Relaxed crystal structures

ThAlSi2 (P-3m1), relaxed in r2SCAN:
{"group": "P-3m1", "cell": {"a": 4.188, "c": 10.983}, "sites": [["Th", "2c", 0, 0, 0.1762], ["Al", "2d", "1/3", "2/3", 0.4148], ["Si", "2d", "1/3", "2/3", 0.0006], ["Si", "2d", "1/3", "2/3", 0.6446]]}

AcAlSi2 (P-3m1), relaxed in r2SCAN:
{"group": "P-3m1", "cell": {"a": 4.238, "c": 11.967}, "sites": [["Ac", "2c", 0, 0, 0.1862], ["Al", "2d", "1/3", "2/3", 0.4216], ["Si", "2d", "1/3", "2/3", 0.0044], ["Si", "2d", "1/3", "2/3", 0.6345]]}

SrAlSi2 (P-3m1), relaxed in r2SCAN:
{"group": "P-3m1", "cell": {"a": 4.116, "c": 12.492}, "sites": [["Sr", "2c", 0, 0, 0.2002], ["Al", "2d", "1/3", "2/3", 0.4264], ["Si", "2d", "1/3", "2/3", 0.0302], ["Si", "2d", "1/3", "2/3", 0.6336]]}

AcAlGe2 (P-3m1), relaxed in r2SCAN:
{"group": "P-3m1", "cell": {"a": 4.383, "c": 11.867}, "sites": [["Ac", "2c", 0, 0, 0.1884], ["Al", "2d", "1/3", "2/3", 0.4194], ["Ge", "2d", "1/3", "2/3", 0.0113], ["Ge", "2d", "1/3", "2/3", 0.6356]]}

Na2AlSi (P4/nmm), relaxed in r2SCAN:
{"group": "P4/nmm", "origin": 2, "cell": {"a": 4.142, "c": 11.562}, "sites": [["Al", "2a", 0.75, 0.25, 0], ["Si", "2c", 0.25, 0.25, 0.1308], ["Na", "2c", 0.25, 0.25, 0.7782], ["Na", "2c", 0.25, 0.25, 0.4046]]}

Na2AlGe (P4/nmm), relaxed in r2SCAN:
{"group": "P4/nmm", "origin": 2, "cell": {"a": 4.16, "c": 11.618}, "sites": [["Al", "2a", 0.75, 0.25, 0], ["Ge", "2c", 0.25, 0.25, 0.1355], ["Na", "2c", 0.25, 0.25, 0.7748], ["Na", "2c", 0.25, 0.25, 0.4081]]}

K2AlSi (P4/nmm), relaxed in r2SCAN:
{"group": "P4/nmm", "origin": 2, "cell": {"a": 4.183, "c": 18.169}, "sites": [["Al", "2a", 0.75, 0.25, 0], ["Si", "2c", 0.25, 0.25, 0.0824], ["K", "2c", 0.25, 0.25, 0.831], ["K", "2c", 0.25, 0.25, 0.3956]]}
